Relaxed structures: Cmcm SrSn(010) on Im-3m Nb(110)

2 cells of SrSn(010) on 6 of Nb(110), with [001] along [1-10]; the film is strained by +3.5% and −2.5% in the plane and −0.2% along its normal. The learned potential PET-MAD placed the film on the substrate, for up to three pairs of terminations. DFT then relaxed up to 6 Å on each side of the interface, with the rest of the substrate held and the rest of the film rigid, and the same atoms of each slab alone.

The interface (30 Nb, 8 Sn and 8 Sr atoms), relaxed in r2SCAN+rVV10:
46
Lattice="-3.8039 2.6897 0 -5.7058 -8.0692 0 0 0 34.56" pbc="T T F"
Nb -6.659 -5.383 6.835
Nb -3.806 -5.383 6.835
Nb -4.757 -2.694 6.835
Nb -1.904 -2.694 6.835
Nb -2.855 -0.004 6.835
Nb -0.003 -0.004 6.835
Nb -4.757 -6.726 9.061
Nb -5.708 -4.036 9.061
Nb -2.855 -4.036 9.061
Nb -3.806 -1.346 9.061
Nb -0.953 -1.346 9.061
Nb -1.904 1.343 9.061
Nb -6.657 -5.379 11.408
Nb -3.804 -5.38 11.408
Nb -4.755 -2.69 11.408
Nb -1.902 -2.69 11.408
Nb -2.853 0 11.408
Nb 0 0 11.408
Nb -7.586 -6.691 13.706
Nb -5.723 -4.059 13.702
Nb -6.648 -1.335 13.716
Nb -3.8 -1.34 13.668
Nb -0.952 -1.345 13.72
Nb -4.753 -6.72 13.765
Nb -4.735 -2.665 15.761
Nb -2.863 -0.011 15.77
Nb -3.771 -5.333 16.045
Nb -6.653 -5.367 16.093
Nb -0.022 -0.027 16.052
Nb -5.699 0.007 16.218
Sn -4.744 -6.702 18.465
Sr -5.192 -3.298 18.772
Sr -2.386 0.67 18.779
Sn -1.886 -2.656 19.265
Sn -6.644 -5.341 21.031
Sn -3.789 -1.31 21.232
Sr -3.376 -4.757 21.815
Sr -0.399 -0.546 21.813
Sr -6.642 -5.338 24.578
Sr -3.789 -1.304 24.578
Sn -3.314 -4.667 25.285
Sn -0.461 -0.632 25.285
Sn -5.215 -3.322 27.212
Sn -2.362 0.712 27.212
Sr -4.739 -6.684 27.743
Sr -1.886 -2.65 27.743

The strained slab of Cmcm SrSn(010) alone (8 Sn and 8 Sr atoms), relaxed in r2SCAN+rVV10:
16
Lattice="-3.8039 2.6897 0 -5.7058 -8.0692 0 0 0 22.4" pbc="T T F"
Sr -5.208 -3.296 6.613
Sr -2.355 0.739 6.613
Sn -4.732 -6.659 7.179
Sn -1.88 -2.624 7.179
Sn -6.634 -5.313 9.116
Sn -3.781 -1.279 9.116
Sr -3.306 -4.641 9.824
Sr -0.453 -0.607 9.824
Sr -6.632 -5.315 12.563
Sr -3.779 -1.281 12.563
Sn -3.304 -4.643 13.27
Sn -0.452 -0.609 13.27
Sn -5.205 -3.299 15.196
Sn -2.353 0.736 15.196
Sr -4.729 -6.661 15.728
Sr -1.877 -2.627 15.728
